Crystal record: Sr3NiSb2O9 (P-3m1)

Sr3NiSb2O9 was built from Sr3ZnSb2O9 (P-3m1; itself a constructed crystal) by replacing Zn by Ni.

VASP relaxed the cell in HSE06, with PBE PAW potentials (O, Ni, Sr_sv, Sb_GW), a 520 eV cutoff, Gaussian smearing of 0.1 eV, 25% exact exchange screened at 0.2 1/Å, and energies, forces and stresses corrected to twice the k-points along each axis by r2SCAN's change. A copy was also relaxed with r2SCAN (VASP).

Computing times, on virtual CPUs of a shared Intel Xeon server
Method | k-points | One run
HSE06 (VASP) | 2×2×2 | 6.3 min on 16 CPUs
r2SCAN (VASP) | 7×7×5 | 5 min on 12 CPUs
One run is the wall time to compute the 15-atom cell from scratch, at fixed geometry with those k-points, plus any analysis of its bands, orbitals and charges, which differs between methods. Semilocal runs correct the energies, forces and stresses of HSE06 (VASP) for a coarse k-mesh, and a single run's time leaves them out.

A machine-learned potential finds that this structure, once disturbed, distorts and gains at least 14 meV per atom. Spin-orbit coupling is left out of the properties listed below, though the crystal holds Sb. The HSE06 k-mesh is coarse, which can put its gap about 0.1 eV off. The spins were started parallel, and another order may lie lower.

The crystal is trigonal (P-3m1). Its primitive cell in fractional coordinates:
a, b, c = 5.629, 5.629, 6.95 Å; α, β, γ = 90°, 90°, 120°
O 0.5 0 0
O 0 0.5 0
O 0.5 0.5 0
O 0.1687 0.8313 0.6751
O 0.8313 0.1687 0.3249
O 0.1687 0.3374 0.6751
O 0.8313 0.6626 0.3249
O 0.6626 0.8313 0.6751
O 0.3374 0.1687 0.3249
Ni 0 0 0.5
Sr 0 0 0
Sr 0.3333 0.6667 0.352
Sr 0.6667 0.3333 0.648
Sb 0.3333 0.6667 0.8278
Sb 0.6667 0.3333 0.1722

Band gap (eV): HSE06 gives 2.36, r2SCAN gives 0.92
Formation energy (eV/atom): HSE06 gives −2.181, r2SCAN gives −2.317
Spin moment per atom (μB): HSE06 gives 0.13, r2SCAN gives 0.13
Volume per atom (Å³): HSE06 gives 12.71, r2SCAN gives 12.71

In HSE06 the valence edge is mainly O p and Ni d. PBEsol in the program VASP disagrees on the band gap, giving 0.00 eV.

At 0 K, the machine-learned potential PET-OMat-S finds it unstable, with imaginary vibration at the zone centre (down to 109i cm⁻¹).